Relaxed structures: Fm-3m ZrC(100) on P63/mmc PdTe(10-11)

10 cells of ZrC(100) on 4 of PdTe(10-11), with [001] along [01-1-1]; the film is strained by +4.1% and −2.3% in the plane and −0.1% along its normal. The learned potential PET-MAD placed the film on the substrate, for up to three pairs of terminations. DFT then relaxed up to 6 Å on each side of the interface, with the rest of the substrate held and the rest of the film rigid, and the same atoms of each slab alone.

The interface (50 C, 32 Pd, 32 Te and 50 Zr atoms), relaxed in r2SCAN+rVV10:
164
Lattice="-6.2551 6.7549 0 -10.4252 -6.7549 0 0 0 35.84" pbc="T T F"
Te -8.345 -4.866 6.943
Te -10.43 1.889 6.943
Te -6.26 1.889 6.943
Te -2.09 1.889 6.943
Pd -10.427 -3.123 7.414
Pd -6.257 -3.123 7.414
Te -12.514 -1.44 7.445
Te -8.344 -1.44 7.445
Te -4.174 -1.44 7.445
Pd -8.342 3.632 7.414
Pd -4.172 3.632 7.414
Te -6.259 5.315 7.445
Pd -10.431 -5.692 8.684
Pd -12.516 1.063 8.684
Pd -8.346 1.063 8.684
Pd -4.176 1.063 8.684
Te -10.424 -3.287 10.107
Te -6.254 -3.287 10.107
Te -8.339 3.468 10.107
Te -4.169 3.468 10.107
Pd -12.512 -1.432 10.205
Pd -8.341 -1.432 10.205
Pd -4.171 -1.432 10.205
Pd -6.256 5.323 10.205
Te -14.598 0.447 10.448
Te -10.428 0.447 10.448
Te -6.258 0.447 10.448
Te -2.087 0.447 10.448
Pd -12.51 -3.862 11.775
Pd -8.34 -3.862 11.775
Pd -10.425 2.893 11.775
Pd -6.255 2.893 11.775
Te -12.445 -1.256 12.986
Te -8.331 -1.305 13.031
Te -4.173 -1.339 13.023
Te -6.225 5.443 13.044
Pd -14.586 0.531 13.285
Pd -6.253 0.444 13.409
Pd -2.11 0.46 13.352
Te -10.473 -4.38 13.502
Pd -10.382 0.548 13.517
Te -4.171 2.344 13.453
Te -12.498 2.415 13.524
Te -8.313 2.354 13.473
Pd -14.416 -1.98 14.754
Pd -10.29 -1.935 14.892
Pd -8.365 4.692 14.892
Pd -6.786 -2.228 15.165
Te -14.415 0.571 15.986
Te -6.219 0.278 16.107
Te -2.449 0.439 16.097
Pd -12.189 2.026 16.262
Te -5.996 3.797 16.318
Te -12.423 -2.621 16.433
Te -10.136 0.329 16.388
Te -8.78 -3.302 16.629
Te -9.97 3.455 16.645
Pd -14.576 -1.442 17.639
Pd -4.378 -0.942 17.617
Pd -7.975 1.798 17.591
Pd -4.348 1.992 17.607
Pd -7.215 5.711 17.634
Pd -11.414 -4.758 17.657
Pd -7.704 -1.172 17.677
Zr -6.225 -2.978 19.63
Zr -12.843 -2.899 19.628
Zr -12.668 0.461 19.635
Zr -9.159 3.813 19.614
Zr -5.824 3.805 19.622
Zr -9.715 -6.279 19.654
C -11.281 -4.598 19.715
C -7.975 -4.639 19.656
Zr -9.545 -2.939 19.66
C -11.111 -1.251 19.67
C -7.808 -1.257 19.724
C -14.431 -1.238 19.696
C -4.444 -1.23 19.692
Zr -9.421 0.401 19.654
Zr -6.035 0.45 19.673
Zr -2.664 0.449 19.669
C -10.964 2.106 19.677
C -7.583 2.142 19.659
C -4.251 2.123 19.68
C -7.38 5.493 19.692
C -9.753 -6.308 21.932
C -12.883 -2.925 21.935
C -9.547 -2.933 21.944
C -6.22 -2.939 21.924
Zr -7.788 -1.252 21.949
Zr -4.45 -1.253 21.941
Zr -14.448 -1.242 21.939
C -12.685 0.442 21.924
C -9.357 0.442 21.943
C -6.018 0.446 21.936
C -2.668 0.449 21.934
Zr -7.588 2.133 21.94
Zr -4.238 2.143 21.937
C -9.153 3.81 21.931
C -5.805 3.822 21.93
Zr -7.359 5.511 21.94
Zr -11.319 -4.616 21.95
Zr -7.982 -4.62 21.962
Zr -11.125 -1.243 21.962
Zr -10.908 2.136 21.955
Zr -9.763 -6.309 24.286
C -11.326 -4.62 24.286
C -7.99 -4.62 24.286
Zr -12.89 -2.931 24.286
Zr -9.554 -2.931 24.286
Zr -6.218 -2.931 24.286
C -14.454 -1.243 24.286
C -11.118 -1.243 24.286
C -7.782 -1.243 24.286
C -4.446 -1.243 24.286
Zr -12.682 0.446 24.286
Zr -9.346 0.446 24.286
Zr -6.01 0.446 24.286
Zr -2.674 0.446 24.286
C -10.909 2.135 24.286
C -7.573 2.135 24.286
C -4.237 2.135 24.286
Zr -9.137 3.824 24.286
Zr -5.801 3.824 24.286
C -7.365 5.512 24.286
C -9.769 -6.313 26.639
Zr -11.326 -4.618 26.602
Zr -7.99 -4.618 26.602
C -12.896 -2.935 26.639
C -9.56 -2.935 26.639
C -6.224 -2.935 26.639
Zr -14.454 -1.24 26.602
Zr -11.118 -1.24 26.602
Zr -7.782 -1.24 26.602
Zr -4.446 -1.24 26.602
C -12.688 0.442 26.639
C -9.352 0.442 26.639
C -6.016 0.442 26.639
C -2.679 0.442 26.639
Zr -10.909 2.137 26.602
Zr -7.573 2.137 26.602
Zr -4.237 2.137 26.602
C -9.143 3.82 26.639
C -5.807 3.82 26.639
Zr -7.365 5.514 26.602
Zr -9.767 -6.311 28.887
Zr -12.894 -2.933 28.887
Zr -9.558 -2.933 28.887
Zr -6.222 -2.933 28.887
Zr -12.686 0.444 28.887
Zr -9.349 0.444 28.887
Zr -6.013 0.444 28.887
Zr -2.677 0.444 28.887
Zr -9.141 3.822 28.887
Zr -5.805 3.822 28.887
C -11.329 -4.624 28.958
C -7.993 -4.624 28.958
C -14.457 -1.246 28.958
C -11.121 -1.246 28.958
C -7.784 -1.246 28.958
C -4.448 -1.246 28.958
C -10.912 2.131 28.958
C -7.576 2.131 28.958
C -4.24 2.131 28.958
C -7.367 5.509 28.958

The strained slab of Fm-3m ZrC(100) alone (50 C and 50 Zr atoms), relaxed in r2SCAN+rVV10:
100
Lattice="-6.2551 6.7549 0 -10.4252 -6.7549 0 0 0 22.4" pbc="T T F"
C -11.313 -4.596 6.538
C -7.976 -4.596 6.538
C -14.44 -1.218 6.538
C -11.104 -1.218 6.538
C -7.768 -1.218 6.538
C -4.432 -1.218 6.538
C -10.896 2.159 6.538
C -7.559 2.159 6.538
C -4.223 2.159 6.538
C -7.351 5.536 6.538
Zr -9.748 -6.282 6.597
Zr -12.875 -2.905 6.597
Zr -9.539 -2.905 6.597
Zr -6.203 -2.905 6.597
Zr -12.667 0.473 6.597
Zr -9.331 0.473 6.597
Zr -5.994 0.473 6.597
Zr -2.658 0.473 6.597
Zr -9.122 3.85 6.597
Zr -5.786 3.85 6.597
C -9.748 -6.283 8.834
C -12.875 -2.905 8.834
C -9.539 -2.905 8.834
C -6.203 -2.905 8.834
C -12.667 0.472 8.834
C -9.331 0.472 8.834
C -5.995 0.472 8.834
C -2.659 0.472 8.834
C -9.122 3.85 8.834
C -5.786 3.85 8.834
Zr -11.311 -4.593 8.874
Zr -7.975 -4.593 8.874
Zr -14.439 -1.216 8.874
Zr -11.102 -1.216 8.874
Zr -7.766 -1.216 8.874
Zr -4.43 -1.216 8.874
Zr -10.894 2.162 8.874
Zr -7.558 2.162 8.874
Zr -4.222 2.162 8.874
Zr -7.349 5.539 8.874
Zr -9.747 -6.282 11.201
C -11.311 -4.593 11.201
C -7.975 -4.593 11.201
Zr -12.875 -2.904 11.201
Zr -9.539 -2.904 11.201
Zr -6.202 -2.904 11.201
C -14.438 -1.216 11.201
C -11.102 -1.216 11.201
C -7.766 -1.216 11.201
C -4.43 -1.216 11.201
Zr -12.666 0.473 11.201
Zr -9.33 0.473 11.201
Zr -5.994 0.473 11.201
Zr -2.658 0.473 11.201
C -10.894 2.162 11.201
C -7.558 2.162 11.201
C -4.222 2.162 11.201
Zr -9.122 3.851 11.201
Zr -5.785 3.851 11.201
C -7.349 5.539 11.201
Zr -11.311 -4.591 13.517
Zr -7.975 -4.591 13.517
Zr -14.438 -1.214 13.517
Zr -11.102 -1.214 13.517
Zr -7.766 -1.214 13.517
Zr -4.43 -1.214 13.517
Zr -10.894 2.164 13.517
Zr -7.558 2.164 13.517
Zr -4.221 2.164 13.517
Zr -7.349 5.541 13.517
C -9.753 -6.286 13.554
C -12.881 -2.908 13.554
C -9.545 -2.908 13.554
C -6.208 -2.909 13.554
C -12.672 0.469 13.554
C -9.336 0.469 13.554
C -6 0.469 13.554
C -2.664 0.469 13.554
C -9.127 3.846 13.554
C -5.792 3.846 13.554
Zr -9.751 -6.284 15.801
Zr -12.879 -2.906 15.801
Zr -9.542 -2.906 15.801
Zr -6.206 -2.906 15.801
Zr -12.67 0.471 15.801
Zr -9.334 0.471 15.801
Zr -5.998 0.471 15.801
Zr -2.662 0.471 15.801
Zr -9.125 3.849 15.801
Zr -5.789 3.849 15.801
C -11.313 -4.597 15.873
C -7.977 -4.597 15.873
C -14.441 -1.219 15.873
C -11.105 -1.219 15.873
C -7.769 -1.219 15.873
C -4.433 -1.219 15.873
C -10.896 2.158 15.873
C -7.56 2.158 15.873
C -4.224 2.158 15.873
C -7.352 5.536 15.873

The interface (50 C, 32 Pd, 32 Te and 50 Zr atoms), relaxed in r2SCAN+rVV10:
164
Lattice="-6.2551 6.7549 0 -10.4252 -6.7549 0 0 0 35.84" pbc="T T F"
Pd -14.601 -0.755 6.743
Pd -10.431 -0.755 6.743
Pd -6.261 -0.755 6.743
Pd -2.091 -0.755 6.743
Te -8.34 -5.007 7.397
Te -10.425 1.748 7.397
Te -6.255 1.748 7.397
Te -2.085 1.748 7.397
Pd -10.424 -3.326 7.825
Pd -6.254 -3.326 7.825
Pd -8.339 3.429 7.825
Pd -4.169 3.429 7.825
Te -12.514 -1.555 8.043
Te -8.344 -1.555 8.043
Te -4.173 -1.556 8.043
Te -6.258 5.199 8.043
Pd -10.433 -5.735 9.26
Pd -12.518 1.02 9.26
Pd -8.348 1.02 9.26
Pd -4.177 1.02 9.26
Te -10.425 -3.3 10.648
Te -6.255 -3.3 10.648
Te -8.34 3.455 10.648
Te -4.17 3.455 10.648
Pd -12.512 -1.413 10.828
Pd -8.342 -1.413 10.828
Pd -4.172 -1.413 10.828
Pd -6.257 5.342 10.828
Te -14.598 0.413 11.074
Te -10.428 0.413 11.074
Te -6.258 0.413 11.074
Te -2.088 0.413 11.074
Pd -12.51 -3.862 12.341
Pd -8.34 -3.862 12.341
Pd -10.425 2.893 12.341
Pd -6.255 2.893 12.341
Te -12.484 -1.341 13.624
Te -8.353 -1.346 13.643
Te -4.163 -1.307 13.589
Te -6.239 5.472 13.582
Pd -14.54 0.502 13.942
Pd -6.285 0.48 13.932
Pd -2.12 0.541 13.929
Pd -10.412 0.48 13.956
Te -12.507 2.378 14.038
Te -8.344 2.368 14.032
Te -4.191 2.393 14.031
Te -10.422 -4.394 14.069
Pd -8.342 4.827 15.328
Pd -14.528 -1.995 15.427
Pd -6.326 -2.028 15.453
Pd -10.369 -2.072 15.57
Te -14.491 0.448 16.739
Te -10.327 0.357 16.709
Te -6.396 0.424 16.718
Te -2.236 0.543 16.752
Pd -10.43 -4.696 16.927
Te -10.32 3.999 16.912
Te -6.295 4.187 16.922
Te -8.18 -3.097 17.114
Te -12.605 -2.983 17.076
Pd -12.291 1.912 17.736
Pd -8.388 2.048 17.724
Pd -4.452 2.097 17.696
Zr -10.53 -6.363 19.809
Zr -10.349 -3.032 19.827
Zr -10.162 0.339 19.798
Zr -6.782 0.342 19.805
Zr -3.408 0.361 19.826
C -11.721 2.084 19.829
C -8.334 2.094 19.829
C -4.962 2.084 19.825
Zr -9.919 3.787 19.82
Zr -6.564 3.766 19.804
C -12.062 -4.692 19.892
C -8.828 -4.721 19.889
Zr -13.646 -2.988 19.871
Zr -7.012 -2.966 19.862
C -15.184 -1.298 19.873
C -11.871 -1.283 19.879
C -8.548 -1.254 19.874
C -5.258 -1.319 19.87
Zr -13.503 0.339 19.851
C -8.156 5.428 19.871
C -10.544 -6.388 22.119
Zr -12.101 -4.693 22.148
Zr -8.768 -4.686 22.146
C -13.659 -3.001 22.146
C -10.33 -2.998 22.12
C -7.01 -3.005 22.134
Zr -15.244 -1.312 22.146
Zr -11.898 -1.316 22.146
Zr -8.569 -1.311 22.141
Zr -5.213 -1.302 22.144
C -13.463 0.379 22.135
C -10.127 0.387 22.116
C -6.78 0.389 22.116
C -3.448 0.377 22.118
Zr -11.689 2.064 22.118
Zr -8.354 2.064 22.108
Zr -5.015 2.062 22.115
C -9.916 3.756 22.13
C -6.569 3.76 22.127
Zr -8.13 5.446 22.138
Zr -10.54 -6.378 24.477
C -12.104 -4.689 24.477
C -8.768 -4.689 24.477
Zr -13.668 -3 24.477
Zr -10.332 -3 24.477
Zr -6.996 -3 24.477
C -15.232 -1.311 24.477
C -11.896 -1.311 24.477
C -8.56 -1.311 24.477
C -5.223 -1.311 24.477
Zr -13.459 0.377 24.477
Zr -10.123 0.377 24.477
Zr -6.787 0.377 24.477
Zr -3.451 0.377 24.477
C -11.687 2.066 24.477
C -8.351 2.066 24.477
C -5.015 2.066 24.477
Zr -9.915 3.755 24.477
Zr -6.579 3.755 24.477
C -8.143 5.444 24.477
C -10.546 -6.382 26.83
Zr -12.104 -4.687 26.793
Zr -8.768 -4.687 26.793
C -13.674 -3.004 26.83
C -10.338 -3.004 26.83
C -7.002 -3.004 26.83
Zr -15.232 -1.309 26.793
Zr -11.895 -1.309 26.793
Zr -8.559 -1.309 26.793
Zr -5.223 -1.309 26.793
C -13.465 0.373 26.83
C -10.129 0.373 26.83
C -6.793 0.373 26.83
C -3.457 0.373 26.83
Zr -11.687 2.068 26.793
Zr -8.351 2.068 26.793
Zr -5.015 2.068 26.793
C -9.921 3.751 26.83
C -6.585 3.751 26.83
Zr -8.142 5.446 26.793
Zr -10.544 -6.379 29.078
C -12.107 -4.692 29.149
C -8.771 -4.692 29.149
Zr -13.672 -3.002 29.078
Zr -10.336 -3.002 29.078
Zr -7 -3.002 29.078
C -15.234 -1.315 29.149
C -11.898 -1.315 29.149
C -8.562 -1.315 29.149
C -5.226 -1.315 29.149
Zr -13.463 0.376 29.078
Zr -10.127 0.376 29.078
Zr -6.791 0.376 29.078
Zr -3.455 0.376 29.078
C -11.69 2.063 29.149
C -8.354 2.063 29.149
C -5.018 2.063 29.149
Zr -9.919 3.753 29.078
Zr -6.583 3.753 29.078
C -8.145 5.44 29.149
